Relaxed structures from a DFT study of these cases:
- tris(dimethylamino)silane adsorbed on a full inhibitor layer of (dimethylamino)trimethylsilane (bound by SiMe3(NMe2) → SiC5H14N* + ½ H2; 1.9 per nm²) on bare Ru(0001)
- the reaction SiH(NMe2)3 → Si(NMe2)3* + H* (SiH(NMe2)3 = tris(dimethylamino)silane) at a full inhibitor layer of (dimethylamino)trimethylsilane (bound by SiMe3(NMe2) → SiC5H14N* + ½ H2; 1.9 per nm²) on bare Ru(0001)
- the reaction [C5H14NSi]* + SiH(NMe2)3 → NMe2* + [C5H14NSi]SiH(NMe2)2* (SiH(NMe2)3 = tris(dimethylamino)silane) at a full inhibitor layer of (dimethylamino)trimethylsilane (bound by SiMe3(NMe2) → SiC5H14N* + ½ H2; 1.9 per nm²) on bare Ru(0001)
- tris(dimethylamino)silane adsorbed on a full inhibitor layer of (dimethylamino)trimethylsilane (bound by SiMe3(NMe2) → SiC5H14N* + ½ H2; 1.9 per nm²), less one molecule per cell, on bare Ru(0001)
- the reaction SiH(NMe2)3 → Si(NMe2)3* + H* (SiH(NMe2)3 = tris(dimethylamino)silane) at a full inhibitor layer of (dimethylamino)trimethylsilane (bound by SiMe3(NMe2) → SiC5H14N* + ½ H2; 1.9 per nm²), less one molecule per cell, on bare Ru(0001)

They can include metastable forms and reference structures, such as a clean host or a free molecule. Learned potentials proposed many of the starting structures, and made any amorphous part.

A slab (C15H42N3Ru100Si3), relaxed in r2SCAN+rVV10 with the first 50 atoms held:
163
Lattice="13.485 0 0 -6.7425 11.6784 0 0 0 25" pbc="T T F"
Ru 0 1.557 6
Ru 2.697 1.557 6
Ru 5.394 1.557 6
Ru 8.091 1.557 6
Ru 10.788 1.557 6
Ru -1.349 3.893 6
Ru 1.348 3.893 6
Ru 4.045 3.893 6
Ru 6.742 3.893 6
Ru 9.439 3.893 6
Ru -2.697 6.229 6
Ru 0 6.229 6
Ru 2.697 6.229 6
Ru 5.394 6.229 6
Ru 8.091 6.229 6
Ru -4.046 8.564 6
Ru -1.349 8.564 6
Ru 1.348 8.564 6
Ru 4.045 8.564 6
Ru 6.742 8.564 6
Ru -5.394 10.9 6
Ru -2.697 10.9 6
Ru 0 10.9 6
Ru 2.697 10.9 6
Ru 5.394 10.9 6
Ru 1.348 0.779 8.126
Ru 4.045 0.779 8.126
Ru 6.742 0.779 8.126
Ru 9.439 0.779 8.126
Ru 12.136 0.779 8.126
Ru 0 3.114 8.126
Ru 2.697 3.114 8.126
Ru 5.394 3.114 8.126
Ru 8.091 3.114 8.126
Ru 10.788 3.114 8.126
Ru -1.349 5.45 8.126
Ru 1.348 5.45 8.126
Ru 4.045 5.45 8.126
Ru 6.742 5.45 8.126
Ru 9.439 5.45 8.126
Ru -2.697 7.786 8.126
Ru 0 7.786 8.126
Ru 2.697 7.786 8.126
Ru 5.394 7.786 8.126
Ru 8.091 7.786 8.126
Ru -4.046 10.121 8.126
Ru -1.349 10.121 8.126
Ru 1.348 10.121 8.126
Ru 4.045 10.121 8.126
Ru 6.742 10.121 8.126
Ru 2.695 1.565 10.24
Ru 5.397 1.569 10.246
Ru 4.046 3.891 10.249
Ru 9.44 3.888 10.25
Ru -2.687 6.22 10.246
Ru -0.001 6.228 10.25
Ru -1.339 8.56 10.24
Ru 4.045 8.567 10.249
Ru 6.735 8.559 10.24
Ru 5.384 10.895 10.246
Ru 0.008 1.568 10.252
Ru 8.096 1.559 10.25
Ru 10.783 1.56 10.252
Ru -1.338 3.887 10.254
Ru 1.347 3.885 10.261
Ru 6.742 3.903 10.255
Ru 2.697 6.227 10.256
Ru 5.403 6.232 10.26
Ru 8.078 6.23 10.252
Ru -4.058 8.57 10.253
Ru 1.342 8.569 10.261
Ru -5.382 10.909 10.252
Ru -2.696 10.885 10.253
Ru 0.007 10.887 10.252
Ru 2.688 10.895 10.255
Ru 1.307 0.757 12.339
Ru 4.038 0.77 12.298
Ru 6.723 0.798 12.298
Ru 9.448 0.806 12.293
Ru 12.13 0.75 12.297
Ru 2.722 3.12 12.295
Ru 5.362 3.13 12.286
Ru 8.112 3.092 12.293
Ru 10.761 3.109 12.292
Ru 4.027 5.443 12.293
Ru -1.317 5.467 12.287
Ru 1.356 5.473 12.294
Ru 9.469 5.455 12.297
Ru -2.696 7.798 12.3
Ru -0.005 7.761 12.295
Ru 2.715 7.767 12.292
Ru 5.373 7.805 12.293
Ru 8.136 7.758 12.339
Ru -4.044 10.12 12.3
Ru 4.05 10.088 12.286
Ru 6.758 10.113 12.3
Ru -1.346 10.168 12.34
Ru 0.008 3.149 12.41
Ru 6.708 5.441 12.41
Ru 1.381 10.094 12.411
C 0.045 0.246 14.041
C 9.207 6.917 14.041
C -1.151 11.512 14.042
H 12.393 0.476 14.158
H 6.358 0.703 14.161
H 9.574 5.817 14.159
H 4.674 0.285 14.478
H -3.426 7.484 14.476
H 6.854 10.903 14.475
N 0.019 3.124 14.749
N 6.726 5.46 14.748
N 1.359 10.106 14.748
H 6.513 3.365 14.832
H -1.688 4.357 14.836
H 3.271 10.989 14.835
H 8.68 0.474 14.869
H 3.056 2.014 14.949
H 11.438 2.624 14.872
H 8.193 3.922 14.868
H 1.903 4.085 14.95
H 4.714 4.856 14.932
H 0.505 5.168 14.931
H -1.098 8.006 14.943
H 6.169 8.645 14.946
H 2.904 8.684 14.94
H 4.949 6.609 14.951
H 1.277 7.991 14.952
C -1.354 3.392 15.232
C 7.182 4.137 15.229
C 2.266 11.172 15.23
Si 0.62 1.496 15.297
C 0.875 4.201 15.294
C 5.365 5.661 15.294
Si 7.835 6.795 15.296
C 1.878 8.833 15.298
Si -0.354 10.384 15.294
C 2.436 1.548 15.72
C 6.882 8.342 15.717
C -1.204 8.777 15.71
H 2.775 0.512 15.828
H -2.274 8.992 15.807
H 7.61 9.153 15.823
H -1.389 3.427 16.33
H 7.169 4.087 16.326
H 2.313 11.186 16.328
H 0.85 4.205 16.395
H 5.375 5.636 16.395
H 1.889 8.855 16.398
H 2.597 2.058 16.674
H 6.36 8.228 16.672
H -0.849 8.388 16.67
H 6.847 0.656 16.816
H 12.174 0.936 16.812
H 9.284 5.402 16.81
C -0.234 1.083 16.924
C 8.618 6.26 16.923
C -0.293 11.323 16.925
H 0.186 0.145 17.299
H 9.22 7.093 17.3
H -1.315 11.413 17.305
H -0.071 1.842 17.694
H 7.879 6.021 17.693
H 0.293 10.807 17.691

A slab (C15H42N3Ru100Si3), relaxed in r2SCAN+rVV10 with the first 50 atoms held:
163
Lattice="13.485 0 0 -6.7425 11.6784 0 0 0 25" pbc="T T F"
Ru 0 1.557 6
Ru 2.697 1.557 6
Ru 5.394 1.557 6
Ru 8.091 1.557 6
Ru 10.788 1.557 6
Ru -1.349 3.893 6
Ru 1.348 3.893 6
Ru 4.045 3.893 6
Ru 6.742 3.893 6
Ru 9.439 3.893 6
Ru -2.697 6.229 6
Ru 0 6.229 6
Ru 2.697 6.229 6
Ru 5.394 6.229 6
Ru 8.091 6.229 6
Ru -4.046 8.564 6
Ru -1.349 8.564 6
Ru 1.348 8.564 6
Ru 4.045 8.564 6
Ru 6.742 8.564 6
Ru -5.394 10.9 6
Ru -2.697 10.9 6
Ru 0 10.9 6
Ru 2.697 10.9 6
Ru 5.394 10.9 6
Ru 1.348 0.779 8.126
Ru 4.045 0.779 8.126
Ru 6.742 0.779 8.126
Ru 9.439 0.779 8.126
Ru 12.136 0.779 8.126
Ru 0 3.114 8.126
Ru 2.697 3.114 8.126
Ru 5.394 3.114 8.126
Ru 8.091 3.114 8.126
Ru 10.788 3.114 8.126
Ru -1.349 5.45 8.126
Ru 1.348 5.45 8.126
Ru 4.045 5.45 8.126
Ru 6.742 5.45 8.126
Ru 9.439 5.45 8.126
Ru -2.697 7.786 8.126
Ru 0 7.786 8.126
Ru 2.697 7.786 8.126
Ru 5.394 7.786 8.126
Ru 8.091 7.786 8.126
Ru -4.046 10.121 8.126
Ru -1.349 10.121 8.126
Ru 1.348 10.121 8.126
Ru 4.045 10.121 8.126
Ru 6.742 10.121 8.126
Ru 2.697 1.566 10.245
Ru 1.356 3.889 10.247
Ru 4.046 3.896 10.242
Ru 9.442 3.885 10.242
Ru 0.001 6.214 10.209
Ru -1.337 8.552 10.248
Ru 1.349 8.558 10.238
Ru 6.736 8.568 10.235
Ru -5.391 10.915 10.22
Ru 0.012 10.906 10.245
Ru 2.691 10.903 10.239
Ru 8.097 1.54 10.27
Ru 0.007 1.562 10.255
Ru 5.403 1.56 10.257
Ru 10.78 1.566 10.261
Ru -1.352 3.89 10.251
Ru 6.745 3.908 10.262
Ru -2.682 6.226 10.251
Ru 2.693 6.227 10.257
Ru 5.404 6.23 10.256
Ru 8.074 6.231 10.25
Ru -4.053 8.571 10.253
Ru 4.032 8.571 10.257
Ru -2.7 10.904 10.26
Ru 5.393 10.9 10.255
Ru 4.082 0.808 12.293
Ru 6.734 0.823 12.309
Ru 12.153 0.811 12.281
Ru 0.013 3.134 12.3
Ru 2.685 3.129 12.296
Ru 5.395 3.102 12.282
Ru 8.097 3.1 12.282
Ru 10.811 3.148 12.296
Ru -1.309 5.438 12.294
Ru 1.34 5.458 12.296
Ru 4.021 5.455 12.293
Ru 9.463 5.456 12.303
Ru 8.127 7.74 12.323
Ru -2.723 7.775 12.302
Ru 0.008 7.809 12.346
Ru 2.736 7.758 12.307
Ru 5.37 7.814 12.281
Ru -4.067 10.149 12.308
Ru -1.335 10.11 12.32
Ru 4.058 10.066 12.284
Ru 6.758 10.13 12.305
Ru 1.367 0.787 12.354
Ru 9.494 0.789 12.405
Ru 6.699 5.451 12.401
Ru 1.326 10.117 12.523
C -0.017 9.198 13.832
C -5.292 11.141 14.029
C 9.164 6.939 14.057
H -0.972 9.871 14.096
H 9.535 5.846 14.184
H -4.457 10.343 14.177
H 7.253 10.579 14.308
H 11.963 0.83 14.484
H -3.475 7.517 14.497
H 4.64 10.799 14.475
N 9.855 0.595 14.596
H 4.22 0.678 14.666
N 6.632 5.514 14.715
Si 1.82 10.954 14.681
H 6.419 3.413 14.779
H 4.606 4.931 14.836
H 0.158 8.791 14.832
C 11.202 0.122 14.887
H 3.48 2.26 14.949
H 8.088 4.007 14.867
H 4.862 6.684 14.878
H 10.343 2.602 15.011
H 6.126 8.677 14.958
H 6.661 0.903 15.09
H 8.628 2.181 15.19
C 7.066 4.191 15.202
C 5.258 5.728 15.22
H 0.475 2.423 15.292
Si 7.766 6.817 15.302
C 3.575 1.25 15.356
C 9.64 1.829 15.352
H 3.409 9.169 15.51
Si 1.902 0.448 15.599
C 7.168 0.111 15.652
C 6.791 8.334 15.755
C 2.551 9.709 15.914
H -0.335 11.048 15.911
H 11.377 0.068 15.972
H 7.481 9.152 15.992
H -2.955 10.164 15.956
C 0.649 1.725 16.117
H 1.802 8.96 16.183
H 4.119 1.307 16.306
H 7.023 4.127 16.297
H 5.231 5.693 16.32
H -0.314 1.315 16.419
H 9.799 1.658 16.427
H 7.54 0.539 16.588
H 6.197 8.13 16.651
H 9.16 5.343 16.795
H 2.857 10.214 16.837
C 8.51 6.211 16.922
C -3.481 10.135 16.915
N -4.659 10.975 16.888
H 1.049 2.293 16.962
H -3.744 9.087 17.112
H 9.119 7.012 17.35
H 7.744 5.96 17.662
H -2.768 10.445 17.695
H -6.31 11.541 18.047
C -5.419 10.916 18.113
H 7.738 9.888 18.326
H -4.831 11.255 18.979

A slab (C21H61N6Ru100Si4), relaxed in r2SCAN+rVV10 with the first 50 atoms held:
192
Lattice="13.485 0 0 -6.7425 11.6784 0 0 0 30" pbc="T T F"
Ru 0 1.557 6
Ru 2.697 1.557 6
Ru 5.394 1.557 6
Ru 8.091 1.557 6
Ru 10.788 1.557 6
Ru -1.349 3.893 6
Ru 1.348 3.893 6
Ru 4.045 3.893 6
Ru 6.742 3.893 6
Ru 9.439 3.893 6
Ru -2.697 6.229 6
Ru 0 6.229 6
Ru 2.697 6.229 6
Ru 5.394 6.229 6
Ru 8.091 6.229 6
Ru -4.046 8.564 6
Ru -1.349 8.564 6
Ru 1.348 8.564 6
Ru 4.045 8.564 6
Ru 6.742 8.564 6
Ru -5.394 10.9 6
Ru -2.697 10.9 6
Ru 0 10.9 6
Ru 2.697 10.9 6
Ru 5.394 10.9 6
Ru 1.348 0.779 8.126
Ru 4.045 0.779 8.126
Ru 6.742 0.779 8.126
Ru 9.439 0.779 8.126
Ru 12.136 0.779 8.126
Ru 0 3.114 8.126
Ru 2.697 3.114 8.126
Ru 5.394 3.114 8.126
Ru 8.091 3.114 8.126
Ru 10.788 3.114 8.126
Ru -1.349 5.45 8.126
Ru 1.348 5.45 8.126
Ru 4.045 5.45 8.126
Ru 6.742 5.45 8.126
Ru 9.439 5.45 8.126
Ru -2.697 7.786 8.126
Ru 0 7.786 8.126
Ru 2.697 7.786 8.126
Ru 5.394 7.786 8.126
Ru 8.091 7.786 8.126
Ru -4.046 10.121 8.126
Ru -1.349 10.121 8.126
Ru 1.348 10.121 8.126
Ru 4.045 10.121 8.126
Ru 6.742 10.121 8.126
Ru 5.408 1.555 10.249
Ru -1.345 3.888 10.248
Ru 1.331 3.904 10.247
Ru 4.045 3.896 10.233
Ru 6.738 3.894 10.245
Ru -2.704 6.224 10.238
Ru -5.392 10.913 10.219
Ru -2.689 10.906 10.236
Ru 0.012 10.906 10.25
Ru 5.401 10.902 10.248
Ru 8.103 1.547 10.266
Ru 0.012 1.561 10.257
Ru 2.691 1.553 10.255
Ru 10.787 1.55 10.252
Ru 9.447 3.905 10.256
Ru -0.008 6.223 10.257
Ru 2.688 6.222 10.256
Ru 5.399 6.23 10.256
Ru 8.071 6.235 10.262
Ru -4.057 8.564 10.258
Ru -1.338 8.561 10.252
Ru 1.348 8.552 10.26
Ru 4.041 8.563 10.26
Ru 6.742 8.566 10.252
Ru 2.698 10.907 10.255
Ru 4.065 0.799 12.279
Ru 12.167 0.799 12.278
Ru 0.014 3.077 12.3
Ru 2.689 3.104 12.271
Ru 5.355 3.104 12.263
Ru 8.098 3.116 12.272
Ru 10.804 3.101 12.306
Ru 4.044 5.438 12.264
Ru 9.431 5.436 12.29
Ru -2.673 7.813 12.272
Ru -0.005 7.814 12.304
Ru 2.719 7.786 12.284
Ru 5.374 7.793 12.296
Ru -4.024 10.131 12.297
Ru -1.332 10.108 12.27
Ru 1.348 10.087 12.301
Ru 4.062 10.095 12.275
Ru 6.762 10.137 12.321
Ru 1.36 0.766 12.4
Ru 6.746 0.775 12.353
Ru 9.486 0.776 12.389
Ru 6.709 5.412 12.388
Ru 1.345 5.466 12.386
Ru 8.103 7.749 12.359
Ru -1.329 5.465 12.468
H -2.675 4.692 13.365
C -5.25 11.004 14.024
H -4.359 10.247 14.122
H 7.319 10.357 14.264
H -2.424 7.884 14.375
H 1.865 9.558 14.422
C 6.639 0.743 14.499
H 7.486 3.3 14.497
H 2.745 4.015 14.513
C 8.381 7.484 14.486
H 4.861 7.963 14.544
H 3.087 6.617 14.617
H 3.864 10.397 14.574
H 11.759 0.073 14.682
N 9.734 0.667 14.669
H 11.085 2.305 14.715
H 5.129 3.666 14.706
N 6.593 5.194 14.68
N 1.292 5.515 14.693
Si -0.526 5.746 14.7
H 9.223 6.801 14.665
H 3.021 2.142 14.838
H 4.499 5.313 14.831
H -0.855 11.658 14.755
H 6.263 1.69 14.894
H 8.615 4.628 14.859
H -4.786 8.439 14.917
H 1.136 3.429 14.97
H 1.643 7.557 15.014
C 4.044 11.381 15.029
H 9.401 2.71 15.079
C 1.852 4.237 15.118
C 7.626 4.232 15.075
C 5.31 4.658 15.145
H 4.189 0.905 15.199
C 10.171 1.962 15.221
C 2.142 6.607 15.172
H -1.639 9.238 15.195
H 10.413 5.231 15.301
C -1.89 8.17 15.293
Si 8.135 0.149 15.374
Si 6.964 6.809 15.42
C 1.446 9.973 15.36
N -0.741 7.326 15.495
C 5.427 7.867 15.486
H 0.445 9.555 15.453
C 3.275 1.377 15.564
Si 1.909 0.131 15.698
H -0.132 1.568 15.761
H 5.722 8.884 15.761
N -1.169 4.628 15.937
H 7.557 3.971 16.141
H -2.623 8.071 16.109
H 4.103 11.243 16.121
H 2.174 4.265 16.169
H 5.289 4.553 16.241
C -2.557 4.946 16.218
H 2.374 6.493 16.241
H 4.732 7.503 16.249
H 2.072 9.572 16.164
H 10.395 1.871 16.293
C 0.359 0.864 16.438
H 3.496 1.843 16.53
H 13.119 0.09 16.702
H 10.409 4.085 16.654
N -4.189 10.608 16.784
H -2.662 5.778 16.936
C -0.325 7.418 16.889
H 7.502 9.527 16.855
H -2.216 11.328 16.948
H 0.497 3.968 17.069
H 0.486 6.727 17.11
H 0.019 8.429 17.137
C 8.124 0.701 17.175
C -0.564 4.168 17.174
C 7.348 6.413 17.231
H 8.01 1.782 17.285
H 0.617 1.394 17.359
H 8.383 6.096 17.381
C -5.072 9.673 17.439
H -1.042 3.233 17.495
H -4.59 8.694 17.542
C -2.95 10.763 17.52
H 6.699 5.623 17.62
H -1.157 7.185 17.571
H 7.261 0.234 17.661
H 9.014 0.394 17.731
H -2.514 9.778 17.732
H 7.178 7.291 17.855
H -0.693 4.889 17.998
H -5.371 10.004 18.448
H -3.094 11.269 18.49

A slab (C21H61N6Ru100Si4), relaxed in r2SCAN+rVV10 with the first 50 atoms held:
192
Lattice="13.485 0 0 -6.7425 11.6784 0 0 0 30" pbc="T T F"
Ru 0 1.557 6
Ru 2.697 1.557 6
Ru 5.394 1.557 6
Ru 8.091 1.557 6
Ru 10.788 1.557 6
Ru -1.349 3.893 6
Ru 1.348 3.893 6
Ru 4.045 3.893 6
Ru 6.742 3.893 6
Ru 9.439 3.893 6
Ru -2.697 6.229 6
Ru 0 6.229 6
Ru 2.697 6.229 6
Ru 5.394 6.229 6
Ru 8.091 6.229 6
Ru -4.046 8.564 6
Ru -1.349 8.564 6
Ru 1.348 8.564 6
Ru 4.045 8.564 6
Ru 6.742 8.564 6
Ru -5.394 10.9 6
Ru -2.697 10.9 6
Ru 0 10.9 6
Ru 2.697 10.9 6
Ru 5.394 10.9 6
Ru 1.348 0.779 8.126
Ru 4.045 0.779 8.126
Ru 6.742 0.779 8.126
Ru 9.439 0.779 8.126
Ru 12.136 0.779 8.126
Ru 0 3.114 8.126
Ru 2.697 3.114 8.126
Ru 5.394 3.114 8.126
Ru 8.091 3.114 8.126
Ru 10.788 3.114 8.126
Ru -1.349 5.45 8.126
Ru 1.348 5.45 8.126
Ru 4.045 5.45 8.126
Ru 6.742 5.45 8.126
Ru 9.439 5.45 8.126
Ru -2.697 7.786 8.126
Ru 0 7.786 8.126
Ru 2.697 7.786 8.126
Ru 5.394 7.786 8.126
Ru 8.091 7.786 8.126
Ru -4.046 10.121 8.126
Ru -1.349 10.121 8.126
Ru 1.348 10.121 8.126
Ru 4.045 10.121 8.126
Ru 6.742 10.121 8.126
Ru 2.694 1.561 10.25
Ru 5.408 1.562 10.25
Ru -1.347 3.883 10.227
Ru 1.34 3.895 10.246
Ru 4.053 3.894 10.228
Ru 9.442 3.89 10.246
Ru -2.7 6.222 10.24
Ru 2.696 6.224 10.245
Ru -5.391 10.91 10.208
Ru 0.004 10.912 10.213
Ru 5.395 10.901 10.249
Ru 10.783 1.55 10.258
Ru 0.007 1.558 10.257
Ru 8.096 1.558 10.267
Ru 6.741 3.899 10.259
Ru -0.004 6.227 10.262
Ru 5.406 6.227 10.256
Ru 8.077 6.233 10.265
Ru 1.349 8.542 10.255
Ru -4.059 8.563 10.262
Ru -1.335 8.566 10.259
Ru 4.044 8.564 10.257
Ru 6.744 8.559 10.256
Ru -2.693 10.903 10.253
Ru 2.704 10.906 10.255
Ru 4.069 0.809 12.287
Ru 12.133 0.795 12.283
Ru -0.019 3.092 12.311
Ru 2.733 3.111 12.287
Ru 5.391 3.087 12.286
Ru 8.097 3.103 12.283
Ru 10.804 3.112 12.293
Ru -1.353 5.395 12.35
Ru 4.059 5.421 12.257
Ru 9.465 5.413 12.274
Ru -2.697 7.79 12.27
Ru 2.731 7.786 12.276
Ru 5.372 7.792 12.292
Ru -4.042 10.146 12.294
Ru 1.355 10.105 12.275
Ru 4.064 10.102 12.276
Ru 6.753 10.149 12.312
Ru -1.338 10.158 12.289
Ru 1.359 0.748 12.393
Ru 6.759 0.754 12.366
Ru 9.466 0.781 12.395
Ru 1.407 5.438 12.367
Ru 6.72 5.437 12.408
Ru -0.029 7.792 12.38
Ru 8.11 7.768 12.362
H 1.34 2.312 13.336
C -5.347 11.018 14.03
C 0.2 11.001 14.015
H 0.9 10.058 14.062
H -2.498 7.115 14.194
H -4.416 10.344 14.163
H 7.253 10.308 14.225
Si -0.305 5.79 14.437
H -0.775 10.579 14.368
H 2.18 7.544 14.473
C 8.369 7.697 14.499
H 4.841 8.161 14.547
H 7.835 3.585 14.583
N 1.488 5.551 14.621
H 4.605 11.264 14.606
H 8.82 5.049 14.703
N 6.73 5.363 14.743
H 3.424 6.322 14.661
N -0.501 7.615 14.65
H -2.223 8.86 14.654
H 3.231 10.148 14.737
N 9.471 0.539 14.759
H 5.287 3.807 14.765
H 2.857 3.965 14.776
H 9.206 7.049 14.767
C -1.937 7.821 14.847
H -4.868 8.679 14.9
H 3.258 1.89 15.022
H 11.041 1.921 14.958
H 10.839 4.373 15.034
C 2.421 6.603 14.986
H 9.431 2.611 15.129
C 7.915 4.565 15.072
C 3.636 11.102 15.097
H -0.183 1.922 15.223
H 6.388 2.233 15.188
H 1.181 3.535 15.159
C 1.934 4.309 15.261
C 5.559 4.702 15.336
H 4.707 5.373 15.31
Si 7.8 0.22 15.396
C 10.042 1.748 15.368
Si 6.965 7.021 15.432
C 5.405 8.042 15.485
H 1.151 8.632 15.534
H 3.985 0.404 15.584
Si 1.531 0.204 15.703
C 3.167 1.107 15.776
C 0.134 8.344 15.759
H 5.731 9.045 15.784
N -0.917 5.1 15.921
H -2.253 7.548 15.866
C 6.818 1.665 16.006
C -2.256 4.587 16.033
H -0.428 9.256 15.958
C 0.051 1.275 16.072
H 2.436 6.784 16.073
H 8.008 4.403 16.157
H -3.399 9.834 16.206
H 3.807 11.03 16.18
H 12.656 0.659 16.264
H 2.14 4.473 16.327
H 4.718 7.673 16.252
H 5.753 4.413 16.377
H 10.126 1.645 16.462
H -2.937 5.302 16.529
H 5.989 1.234 16.576
H 11.218 3.664 16.628
H 7.371 2.319 16.68
H 0.125 7.754 16.681
H 3.326 1.543 16.768
H 0.221 1.901 16.953
H 1.878 10.022 16.967
N -5.175 10.66 16.966
C 1.33 10.96 17.018
C -0.32 5.285 17.226
H 0.673 5.727 17.151
C -3.924 9.951 17.156
C 7.385 6.795 17.26
H 8.388 6.395 17.423
H 0.365 10.765 17.493
H -4.099 8.946 17.558
H 7.344 7.781 17.731
H 1.88 11.625 17.694
H -0.221 4.324 17.753
H 6.672 6.156 17.789
H -3.244 10.476 17.85
H -0.932 5.942 17.865
H 6.642 11.292 18.082
C -5.866 10.835 18.229
H 7.463 9.863 18.713
H -5.3 11.461 18.941

A slab (C15H42N3Ru100Si3), relaxed in r2SCAN+rVV10 with the first 50 atoms held:
163
Lattice="13.485 0 0 -6.7425 11.6784 0 0 0 25" pbc="T T F"
Ru 0 1.557 6
Ru 2.697 1.557 6
Ru 5.394 1.557 6
Ru 8.091 1.557 6
Ru 10.788 1.557 6
Ru -1.349 3.893 6
Ru 1.348 3.893 6
Ru 4.045 3.893 6
Ru 6.742 3.893 6
Ru 9.439 3.893 6
Ru -2.697 6.229 6
Ru 0 6.229 6
Ru 2.697 6.229 6
Ru 5.394 6.229 6
Ru 8.091 6.229 6
Ru -4.046 8.564 6
Ru -1.349 8.564 6
Ru 1.348 8.564 6
Ru 4.045 8.564 6
Ru 6.742 8.564 6
Ru -5.394 10.9 6
Ru -2.697 10.9 6
Ru 0 10.9 6
Ru 2.697 10.9 6
Ru 5.394 10.9 6
Ru 1.348 0.779 8.126
Ru 4.045 0.779 8.126
Ru 6.742 0.779 8.126
Ru 9.439 0.779 8.126
Ru 12.136 0.779 8.126
Ru 0 3.114 8.126
Ru 2.697 3.114 8.126
Ru 5.394 3.114 8.126
Ru 8.091 3.114 8.126
Ru 10.788 3.114 8.126
Ru -1.349 5.45 8.126
Ru 1.348 5.45 8.126
Ru 4.045 5.45 8.126
Ru 6.742 5.45 8.126
Ru 9.439 5.45 8.126
Ru -2.697 7.786 8.126
Ru 0 7.786 8.126
Ru 2.697 7.786 8.126
Ru 5.394 7.786 8.126
Ru 8.091 7.786 8.126
Ru -4.046 10.121 8.126
Ru -1.349 10.121 8.126
Ru 1.348 10.121 8.126
Ru 4.045 10.121 8.126
Ru 6.742 10.121 8.126
Ru 0.001 1.561 10.249
Ru 2.691 1.562 10.242
Ru 1.348 3.892 10.241
Ru 4.046 3.894 10.245
Ru 1.354 8.545 10.235
Ru -4.054 8.559 10.249
Ru -5.395 10.916 10.217
Ru 0 10.907 10.214
Ru 5.407 1.559 10.256
Ru 8.095 1.555 10.276
Ru 10.781 1.556 10.26
Ru -1.348 3.889 10.257
Ru 6.741 3.9 10.259
Ru 9.442 3.891 10.257
Ru -2.696 6.229 10.255
Ru -0.002 6.224 10.25
Ru 2.7 6.225 10.255
Ru 5.401 6.228 10.264
Ru 8.078 6.233 10.256
Ru -1.349 8.563 10.261
Ru 4.042 8.563 10.254
Ru 6.742 8.567 10.252
Ru -2.689 10.902 10.259
Ru 2.704 10.908 10.261
Ru 5.393 10.902 10.252
Ru 4.055 0.816 12.286
Ru 12.139 0.802 12.286
Ru 0.009 3.115 12.301
Ru 2.693 3.113 12.294
Ru 5.387 3.082 12.286
Ru 8.084 3.102 12.294
Ru 10.816 3.121 12.307
Ru -1.355 5.442 12.307
Ru 1.353 5.449 12.308
Ru 4.011 5.439 12.289
Ru 9.471 5.428 12.281
Ru 0.008 7.723 12.297
Ru -2.671 7.796 12.294
Ru 2.692 7.761 12.293
Ru 5.372 7.798 12.307
Ru 8.136 7.765 12.339
Ru -4.038 10.139 12.294
Ru -1.345 10.125 12.323
Ru 1.35 10.082 12.28
Ru 4.054 10.099 12.284
Ru 6.762 10.153 12.316
Ru 6.749 0.748 12.372
Ru 1.357 0.784 12.363
Ru 9.458 0.781 12.406
Ru 6.729 5.437 12.39
H 0.853 9.947 14.028
C 0.152 10.918 13.963
C -5.318 11.085 13.996
H -4.397 10.401 14.154
H 7.276 10.404 14.24
C 8.593 7.608 14.43
H -0.806 10.471 14.362
H 4.99 8.16 14.461
H 7.59 3.484 14.571
H 9.443 6.94 14.649
H 3.378 10.187 14.644
H 4.659 11.424 14.642
N 6.695 5.383 14.67
N 9.446 0.525 14.771
H 5.194 3.892 14.79
H 4.587 5.554 14.838
H -4.609 8.579 14.844
H 8.729 4.816 14.867
H 3.976 0.967 15.029
H 10.917 2.019 14.997
H 2.947 2.388 15.117
C 7.732 4.437 15.104
C 3.691 11.147 15.077
H 9.264 2.584 15.22
C 5.396 4.899 15.176
H -0.056 2.1 15.284
Si 7.124 7.011 15.349
Si 7.785 0.056 15.374
C 9.94 1.76 15.417
C 5.598 8.084 15.382
H 6.336 2.086 15.463
Si 1.624 0.35 15.63
C 3.154 1.426 15.592
H 5.902 9.103 15.64
H -3.142 10.097 15.944
C 0.132 1.368 16.076
H 12.716 0.765 16.201
C 6.813 1.422 16.18
H 7.664 4.236 16.181
H 4.913 7.728 16.159
H 3.823 11.009 16.159
H 5.391 4.853 16.276
H 1.772 9.54 16.38
H 10.05 1.625 16.504
H 3.507 1.61 16.613
H 6.018 0.923 16.742
C 1.28 10.451 16.727
H 7.398 2.005 16.893
C -3.614 10.148 16.93
N -4.91 10.798 16.857
H 0.308 1.912 17.008
H 0.289 10.168 17.094
C 7.544 6.768 17.17
H 8.505 6.272 17.321
H -3.711 9.119 17.296
H 7.617 7.762 17.621
H -2.919 10.677 17.605
H 1.842 10.84 17.581
H 6.78 6.219 17.728
H 6.941 11.301 18.076
C -5.542 10.879 18.157
H -5.636 9.879 18.598
H -4.97 11.493 18.874
